Relaxed structures from a DFT study of Zn on Ge's site at the 90° Shockley partial in Ge (Fd-3m)

They can include metastable forms and reference structures, such as a clean host or a free molecule. Learned potentials proposed many of the starting structures, and made any amorphous part.

The defect in the dipole's cell (Ge575Zn), relaxed in r2SCAN:
576
Lattice="19.6782 -19.7375 0.0104 21.9969 19.7375 -0.0297 0 0 16.0607" pbc="T T T"
Ge 20.497 -16.856 0.013
Ge 22.781 -16.017 0.012
Ge 15.716 -13.586 0.009
Ge 22.692 -13.557 0.009
Ge 18.038 -12.749 0.011
Ge 24.973 -12.688 0.006
Ge 11.005 -10.305 0.015
Ge 18.015 -10.278 0.008
Ge 24.951 -10.244 0.003
Ge 20.339 -9.455 0.006
Ge 20.377 -6.99 0.006
Ge 27.282 -6.978 -0.006
Ge 15.732 -6.163 0.001
Ge 22.704 -6.162 0.002
Ge 29.59 -6.168 0.016
Ge 8.614 -6.145 0.007
Ge 36.34 -3.824 -0.004
Ge 15.837 -3.691 0.002
Ge 22.817 -3.699 0.003
Ge 29.645 -3.718 0.024
Ge 3.831 -2.876 0.019
Ge 18.21 -2.882 0.001
Ge 25.151 -2.87 -0.006
Ge 18.528 -0.428 0.008
Ge 1.126 0.415 0.029
Ge 35.483 2.779 -0.015
Ge 7.671 2.921 -0.005
Ge 21.154 2.867 0
Ge 14.357 3.02 0.015
Ge 30.594 3.609 0.032
Ge 23.5 3.7 -0.001
Ge 37.793 3.679 -0.011
Ge 16.66 3.763 0.002
Ge 30.632 6.102 0.025
Ge 16.722 6.2 0.005
Ge 23.61 6.162 -0.002
Ge 32.986 6.923 -0.011
Ge 19.029 7.001 -0.002
Ge 25.95 6.975 0.001
Ge 19.051 9.448 0.001
Ge 25.982 9.445 -0.003
Ge 12.159 9.465 -0.015
Ge 14.46 10.256 0.021
Ge 21.354 10.278 -0.007
Ge 28.315 10.262 0.008
Ge 21.319 12.736 -0.009
Ge 28.291 12.741 -0.006
Ge 16.734 13.487 -0.009
Ge 23.623 13.563 -0.013
Ge 23.525 16.023 -0.015
Ge 18.908 16.828 -0.016
Ge 3.492 -0.412 0.081
Ge 7.95 0.451 0.07
Ge 14.437 12.691 0.052
Ge 31.942 -2.897 0.151
Ge 13.926 0.641 0.273
Ge 32.562 -0.543 0.727
Ge 11.604 0.65 1.304
Ge 34.834 -0.643 1.776
Ge 11.04 3.003 1.841
Ge 12.199 -6.086 1.942
Ge 12.236 -3.579 1.875
Ge 24.35 0.406 1.936
Ge 8.716 7.073 1.938
Ge 17.03 -16.863 2.015
Ge 19.327 -16.022 2.021
Ge 19.225 -13.562 2.015
Ge 26.123 -13.522 1.998
Ge 14.494 -12.806 2.016
Ge 21.53 -12.734 2.013
Ge 14.498 -10.307 2.009
Ge 21.5 -10.276 2.01
Ge 28.379 -10.241 1.982
Ge 16.837 -9.469 2.018
Ge 30.694 -9.485 2.002
Ge 9.837 -9.44 2.024
Ge 23.805 -9.438 2.011
Ge 30.69 -7.063 2.006
Ge 16.876 -6.987 2.021
Ge 23.838 -6.986 2.01
Ge 9.845 -6.929 2.011
Ge 19.222 -6.172 2.016
Ge 26.148 -6.164 2.002
Ge 5.035 -3.687 2.033
Ge 19.333 -3.704 2.02
Ge 26.247 -3.71 2.005
Ge 35.241 -3.034 2.021
Ge 21.684 -2.876 2.007
Ge 28.559 -2.903 2.037
Ge 7.357 -2.826 2.042
Ge 14.68 -2.818 1.987
Ge 21.976 -0.421 1.989
Ge 28.832 -0.442 1.967
Ge 17.494 0.42 2.037
Ge 39.353 0.41 1.978
Ge 4.261 2.889 2.013
Ge 17.719 2.878 2.013
Ge 24.653 2.861 1.997
Ge 34.15 3.507 1.992
Ge 27.041 3.649 1.996
Ge 20.041 3.7 2.009
Ge 6.506 3.772 1.979
Ge 13.27 3.898 1.995
Ge 34.15 6.035 1.99
Ge 27.123 6.131 2
Ge 20.147 6.157 2.006
Ge 13.297 6.305 2.009
Ge 29.481 6.934 2.044
Ge 15.608 7.033 2.012
Ge 22.466 6.991 2.004
Ge 29.502 9.435 2.018
Ge 15.613 9.462 2.023
Ge 22.501 9.454 2.003
Ge 17.91 10.269 2.011
Ge 24.822 10.28 2.001
Ge 17.874 12.709 2.012
Ge 24.797 12.747 1.999
Ge 20.158 13.551 2.001
Ge 27.117 13.582 2.001
Ge 20.057 16.002 1.995
Ge 22.336 16.846 1.991
Ge 22.009 19.306 1.994
Ge 32.978 -6.265 2.093
Ge 32.957 -3.832 2.147
Ge 15.179 -0.385 2.084
Ge 4.668 0.437 2.086
Ge 31.686 2.753 2.102
Ge 7.083 -0.354 2.195
Ge 31.128 0.329 2.456
Ge 11.742 -0.356 3.607
Ge 35.794 0.35 3.848
Ge 11.133 -2.766 3.91
Ge 38.192 -0.441 3.947
Ge 27.672 0.382 3.939
Ge 9.884 3.856 3.861
Ge 9.87 6.28 3.922
Ge 20.505 -16.852 4.028
Ge 22.785 -16.011 4.03
Ge 15.722 -13.588 4.018
Ge 22.685 -13.559 4.022
Ge 18.042 -12.754 4.022
Ge 24.974 -12.727 4.016
Ge 11.005 -10.309 4.026
Ge 18.02 -10.286 4.02
Ge 24.938 -10.282 4.014
Ge 20.342 -9.461 4.018
Ge 27.232 -9.461 3.997
Ge 13.333 -9.434 4.008
Ge 20.379 -6.998 4.017
Ge 27.238 -7.033 4.008
Ge 13.353 -6.928 3.985
Ge 29.548 -6.298 4.011
Ge 22.7 -6.166 4.016
Ge 8.684 -6.056 4.029
Ge 15.715 -6.134 4.026
Ge 29.575 -3.891 4.025
Ge 36.345 -3.789 4.049
Ge 15.793 -3.651 4.034
Ge 22.808 -3.708 4.012
Ge 8.672 -3.534 4.023
Ge 3.802 -2.884 4.029
Ge 18.188 -2.866 4.028
Ge 25.131 -2.882 4.007
Ge 3.471 -0.422 4.032
Ge 25.357 -0.424 3.986
Ge 1.141 0.423 4.007
Ge 20.876 0.412 4.031
Ge 28.162 2.816 4.037
Ge 35.479 2.819 3.976
Ge 14.293 2.909 3.98
Ge 21.163 2.867 4.014
Ge 7.618 3.019 4.014
Ge 16.606 3.708 4.016
Ge 23.508 3.698 4.003
Ge 37.801 3.679 3.986
Ge 16.699 6.162 4.018
Ge 23.619 6.166 4.006
Ge 32.994 6.918 4.008
Ge 19.011 6.975 4.012
Ge 25.962 6.984 4.002
Ge 12.159 7.074 4.014
Ge 19.042 9.425 4.012
Ge 12.153 9.494 4.02
Ge 26.001 9.463 4.004
Ge 14.467 10.246 4.036
Ge 21.343 10.266 4.011
Ge 28.338 10.303 4.014
Ge 21.311 12.723 4.008
Ge 28.338 12.798 4.005
Ge 16.728 13.509 4.029
Ge 23.612 13.553 4.004
Ge 23.507 16.01 3.999
Ge 18.907 16.841 4.002
Ge 18.504 -0.412 4.085
Ge 14.036 0.445 4.064
Ge 30.605 3.578 4.141
Ge 30.637 6.083 4.079
Ge 14.45 12.671 4.067
Ge 31.805 -2.995 4.18
Ge 8.047 0.63 4.298
Ge 31.226 -0.651 4.753
Ge 10.358 0.64 5.34
Ge 28.907 -0.638 5.765
Ge 39.362 0.408 5.947
Ge 10.92 2.983 5.87
Ge 17.011 -16.867 6.032
Ge 19.314 -16.031 6.036
Ge 19.218 -13.57 6.034
Ge 26.119 -13.509 6.039
Ge 14.548 -12.748 6.027
Ge 21.523 -12.744 6.032
Ge 14.525 -10.268 6.013
Ge 21.49 -10.286 6.03
Ge 28.384 -10.255 6
Ge 16.858 -9.45 6.025
Ge 23.794 -9.458 6.022
Ge 30.684 -9.458 6.036
Ge 9.837 -9.447 6.035
Ge 16.892 -6.98 6.022
Ge 23.818 -7.01 6.025
Ge 30.681 -7.037 6.043
Ge 9.845 -6.94 6.033
Ge 19.235 -6.169 6.024
Ge 26.123 -6.203 6.017
Ge 12.194 -6.093 6.009
Ge 26.184 -3.767 6.021
Ge 5.017 -3.706 6.027
Ge 19.347 -3.707 6.024
Ge 12.224 -3.589 5.984
Ge 28.485 -3.019 6.008
Ge 21.695 -2.876 6.022
Ge 35.176 -2.929 6.026
Ge 7.32 -2.821 6.019
Ge 34.902 -0.458 5.953
Ge 21.986 -0.423 6.032
Ge 24.317 0.424 6.011
Ge 4.264 2.9 6.028
Ge 17.704 2.871 6.027
Ge 24.631 2.877 6.02
Ge 13.23 3.743 5.997
Ge 20.036 3.691 6.019
Ge 27.002 3.69 6.017
Ge 34.31 3.659 6.023
Ge 6.516 3.794 6.042
Ge 34.225 6.136 6.013
Ge 13.266 6.19 6.006
Ge 20.144 6.151 6.019
Ge 27.106 6.159 6.019
Ge 8.729 7.049 5.956
Ge 15.574 6.986 6.025
Ge 22.466 6.981 6.015
Ge 29.46 6.969 6.049
Ge 15.596 9.427 6.039
Ge 22.501 9.443 6.015
Ge 29.495 9.457 6.027
Ge 17.901 10.237 6.02
Ge 24.821 10.267 6.012
Ge 17.878 12.678 6.017
Ge 24.792 12.734 6.009
Ge 20.155 13.55 6.013
Ge 27.108 13.567 6.009
Ge 20.065 16.009 6.009
Ge 22.344 16.85 6.009
Ge 22.044 19.317 5.985
Ge 32.982 -6.269 6.083
Ge 32.957 -3.847 6.136
Ge 14.636 -2.817 6.067
Ge 6.801 -0.383 6.127
Ge 4.496 0.433 6.065
Ge 17.325 0.426 6.096
Ge 31.985 2.8 6.133
Ge 14.898 -0.348 6.203
Ge 32.627 0.387 6.434
Ge 10.227 -0.389 7.619
Ge 10.854 -2.803 7.916
Ge 27.927 0.354 7.852
Ge 36.041 0.371 7.929
Ge 9.887 3.843 7.911
Ge 20.497 -16.856 8.047
Ge 22.78 -16.018 8.044
Ge 15.728 -13.572 8.043
Ge 22.69 -13.559 8.04
Ge 18.047 -12.742 8.043
Ge 24.97 -12.691 8.037
Ge 11.007 -10.301 8.045
Ge 18.019 -10.273 8.04
Ge 24.947 -10.248 8.033
Ge 13.343 -9.458 8.023
Ge 20.342 -9.452 8.038
Ge 27.249 -9.429 8.008
Ge 13.379 -6.969 8
Ge 20.377 -6.988 8.039
Ge 27.273 -6.989 8.024
Ge 15.733 -6.161 8.032
Ge 22.702 -6.163 8.034
Ge 29.581 -6.186 8.046
Ge 8.614 -6.145 8.038
Ge 36.332 -3.805 8.006
Ge 8.531 -3.668 8.028
Ge 15.838 -3.691 8.034
Ge 22.81 -3.701 8.036
Ge 18.211 -2.881 8.033
Ge 25.142 -2.874 8.027
Ge 18.528 -0.428 8.041
Ge 25.512 -0.427 7.957
Ge 38.345 -0.44 7.984
Ge 20.864 0.413 8.024
Ge 28.2 2.821 7.983
Ge 35.514 2.81 8.036
Ge 7.67 2.92 8.025
Ge 21.152 2.866 8.031
Ge 14.356 3.019 8.046
Ge 23.496 3.7 8.029
Ge 37.818 3.697 8.027
Ge 16.659 3.763 8.032
Ge 30.642 6.095 8.037
Ge 16.721 6.2 8.035
Ge 23.607 6.162 8.027
Ge 9.863 6.266 7.965
Ge 32.995 6.93 8.019
Ge 12.162 7.039 8.008
Ge 19.029 6.997 8.027
Ge 25.947 6.977 8.028
Ge 19.053 9.442 8.028
Ge 25.981 9.446 8.026
Ge 12.159 9.462 8.016
Ge 14.463 10.248 8.048
Ge 21.354 10.277 8.022
Ge 28.312 10.268 8.034
Ge 21.321 12.735 8.02
Ge 28.29 12.744 8.023
Ge 16.729 13.498 8.011
Ge 23.624 13.563 8.018
Ge 23.528 16.024 8.017
Ge 18.902 16.829 8.012
Ge 29.617 -3.74 8.053
Ge 3.833 -2.875 8.051
Ge 3.494 -0.412 8.114
Ge 1.13 0.415 8.063
Ge 7.948 0.451 8.101
Ge 30.613 3.594 8.06
Ge 14.44 12.68 8.078
Ge 31.931 -2.986 8.179
Ge 13.926 0.641 8.304
Ge 32.502 -0.644 8.698
Ge 11.604 0.649 9.334
Ge 34.805 -0.644 9.763
Ge 12.236 -3.58 9.906
Ge 11.04 3.002 9.871
Ge 19.225 -13.562 10.05
Ge 26.122 -13.523 10.029
Ge 14.495 -12.805 10.049
Ge 21.531 -12.734 10.046
Ge 14.498 -10.306 10.04
Ge 21.501 -10.275 10.042
Ge 28.378 -10.243 10.012
Ge 16.837 -9.469 10.049
Ge 30.692 -9.487 10.033
Ge 23.806 -9.437 10.043
Ge 30.688 -7.065 10.04
Ge 23.839 -6.985 10.042
Ge 9.845 -6.93 10.042
Ge 19.222 -6.172 10.048
Ge 26.15 -6.162 10.033
Ge 12.199 -6.087 9.973
Ge 26.248 -3.708 10.036
Ge 35.232 -3.037 10.033
Ge 21.683 -2.876 10.042
Ge 14.68 -2.818 10.018
Ge 21.979 -0.422 10.026
Ge 28.802 -0.438 9.977
Ge 24.353 0.405 9.978
Ge 39.361 0.411 10.02
Ge 4.261 2.888 10.045
Ge 17.718 2.879 10.045
Ge 24.654 2.861 10.023
Ge 34.158 3.513 10.034
Ge 27.042 3.65 10.017
Ge 20.041 3.7 10.04
Ge 6.506 3.772 10.01
Ge 13.27 3.898 10.027
Ge 34.151 6.039 10.024
Ge 27.122 6.132 10.022
Ge 20.147 6.157 10.036
Ge 13.297 6.304 10.04
Ge 15.608 7.033 10.044
Ge 22.465 6.991 10.034
Ge 8.715 7.071 9.968
Ge 29.502 9.435 10.037
Ge 22.501 9.453 10.033
Ge 17.911 10.267 10.033
Ge 24.822 10.28 10.031
Ge 17.875 12.707 10.028
Ge 24.798 12.747 10.029
Ge 20.158 13.551 10.028
Ge 27.117 13.582 10.032
Ge 20.058 16.002 10.019
Ge 22.337 16.845 10.021
Ge 22.014 19.306 10.033
Ge 17.032 -16.863 10.057
Ge 19.329 -16.021 10.056
Ge 9.837 -9.441 10.054
Ge 16.876 -6.987 10.052
Ge 32.983 -6.292 10.122
Ge 5.036 -3.687 10.064
Ge 19.333 -3.704 10.053
Ge 28.561 -2.9 10.07
Ge 7.358 -2.827 10.073
Ge 15.179 -0.385 10.116
Ge 4.669 0.436 10.118
Ge 17.494 0.421 10.07
Ge 31.688 2.771 10.134
Ge 29.48 6.935 10.056
Ge 15.613 9.462 10.054
Ge 32.965 -3.871 10.182
Ge 7.083 -0.355 10.226
Ge 31.094 0.357 10.393
Ge 11.742 -0.356 11.638
Ge 11.132 -2.766 11.94
Ge 35.728 0.31 11.893
Ge 9.885 3.856 11.893
Ge 24.978 -12.721 12.047
Ge 24.945 -10.274 12.045
Ge 20.339 -9.464 12.05
Ge 13.33 -9.438 12.039
Ge 27.241 -9.449 12.028
Ge 20.379 -7 12.049
Ge 27.251 -7.016 12.04
Ge 13.352 -6.93 12.016
Ge 29.565 -6.271 12.045
Ge 22.701 -6.165 12.048
Ge 22.812 -3.707 12.045
Ge 25.137 -2.88 12.042
Ge 25.386 -0.424 12.022
Ge 38.161 -0.449 11.972
Ge 1.145 0.423 12.041
Ge 27.71 0.385 11.988
Ge 35.449 2.787 12.028
Ge 14.293 2.909 12.011
Ge 21.166 2.868 12.044
Ge 7.618 3.019 12.044
Ge 16.606 3.71 12.047
Ge 23.513 3.697 12.033
Ge 37.779 3.661 12.022
Ge 16.699 6.164 12.049
Ge 23.621 6.165 12.036
Ge 9.871 6.281 11.953
Ge 32.987 6.912 12.041
Ge 19.011 6.978 12.042
Ge 25.965 6.981 12.03
Ge 12.159 7.074 12.044
Ge 19.041 9.429 12.04
Ge 26.001 9.461 12.033
Ge 21.343 10.266 12.04
Ge 28.339 10.297 12.041
Ge 21.31 12.724 12.036
Ge 28.338 12.793 12.034
Ge 16.734 13.497 12.044
Ge 23.612 13.552 12.034
Ge 23.506 16.01 12.029
Ge 18.911 16.841 12.026
Ge 20.507 -16.851 12.062
Ge 22.788 -16.008 12.062
Ge 15.709 -13.602 12.053
Ge 22.688 -13.555 12.053
Ge 18.034 -12.761 12.054
Ge 11.004 -10.312 12.058
Ge 18.015 -10.291 12.052
Ge 8.684 -6.058 12.06
Ge 15.713 -6.136 12.057
Ge 29.604 -3.854 12.062
Ge 36.352 -3.807 12.056
Ge 15.791 -3.652 12.065
Ge 8.672 -3.535 12.054
Ge 3.803 -2.886 12.061
Ge 18.186 -2.866 12.06
Ge 3.474 -0.422 12.066
Ge 18.505 -0.412 12.117
Ge 14.035 0.446 12.094
Ge 20.879 0.412 12.066
Ge 28.159 2.831 12.059
Ge 30.626 6.098 12.092
Ge 12.154 9.494 12.05
Ge 14.468 10.245 12.071
Ge 14.452 12.67 12.106
Ge 31.851 -2.967 12.189
Ge 30.582 3.603 12.168
Ge 8.048 0.63 12.329
Ge 31.404 -0.568 12.674
Ge 10.358 0.641 13.37
Ge 29.027 -0.595 13.796
Ge 10.921 2.983 13.901
Ge 14.512 -10.286 14.044
Ge 28.387 -10.248 14.031
Ge 26.135 -6.187 14.048
Ge 12.192 -6.095 14.039
Ge 12.223 -3.59 14.015
Ge 28.518 -2.97 14.043
Ge 7.32 -2.822 14.049
Ge 34.801 -0.563 13.978
Ge 24.336 0.42 14.046
Ge 39.343 0.4 13.971
Ge 13.231 3.743 14.028
Ge 20.038 3.693 14.049
Ge 34.192 6.087 14.046
Ge 13.266 6.191 14.036
Ge 20.145 6.155 14.049
Ge 22.468 6.981 14.045
Ge 8.732 7.053 13.987
Ge 22.501 9.445 14.045
Ge 17.901 10.238 14.049
Ge 24.822 10.265 14.043
Ge 17.877 12.679 14.046
Ge 24.792 12.732 14.039
Ge 20.155 13.548 14.043
Ge 27.109 13.562 14.04
Ge 20.061 16.005 14.038
Ge 22.342 16.849 14.037
Ge 22.033 19.316 14.012
Ge 17.002 -16.875 14.061
Ge 19.308 -16.035 14.066
Ge 19.215 -13.573 14.064
Ge 26.121 -13.505 14.069
Ge 14.521 -12.776 14.058
Ge 21.522 -12.743 14.062
Ge 21.492 -10.284 14.06
Ge 16.848 -9.463 14.056
Ge 23.798 -9.452 14.052
Ge 30.689 -9.452 14.065
Ge 9.835 -9.45 14.066
Ge 16.887 -6.987 14.053
Ge 23.828 -7.002 14.055
Ge 30.688 -7.025 14.075
Ge 9.844 -6.942 14.063
Ge 19.23 -6.174 14.055
Ge 32.986 -6.247 14.118
Ge 5.017 -3.708 14.058
Ge 19.346 -3.709 14.054
Ge 26.214 -3.747 14.051
Ge 35.229 -2.969 14.054
Ge 21.695 -2.877 14.053
Ge 14.635 -2.818 14.097
Ge 21.998 -0.424 14.064
Ge 4.499 0.434 14.097
Ge 17.323 0.426 14.126
Ge 31.832 2.712 14.148
Ge 4.267 2.902 14.058
Ge 17.706 2.872 14.057
Ge 24.635 2.875 14.051
Ge 34.212 3.582 14.055
Ge 27.004 3.688 14.051
Ge 6.518 3.796 14.073
Ge 27.106 6.158 14.05
Ge 15.574 6.988 14.058
Ge 29.46 6.964 14.081
Ge 15.596 9.429 14.074
Ge 29.494 9.452 14.057
Ge 32.965 -3.815 14.176
Ge 6.803 -0.383 14.159
Ge 14.896 -0.348 14.233
Zn 32.607 0.424 14.542
Ge 10.228 -0.389 15.65
Ge 10.855 -2.803 15.946
Ge 35.992 0.334 15.931
Ge 27.977 0.357 15.885
Ge 9.888 3.844 15.941
Ge 27.254 -9.421 16.039
Ge 13.378 -6.971 16.03
Ge 25.546 -0.426 15.99
Ge 38.319 -0.448 16.003
Ge 20.864 0.414 16.049
Ge 28.197 2.829 16.028
Ge 9.863 6.268 15.996
Ge 12.163 7.041 16.038
Ge 13.34 -9.462 16.054
Ge 8.531 -3.667 16.058
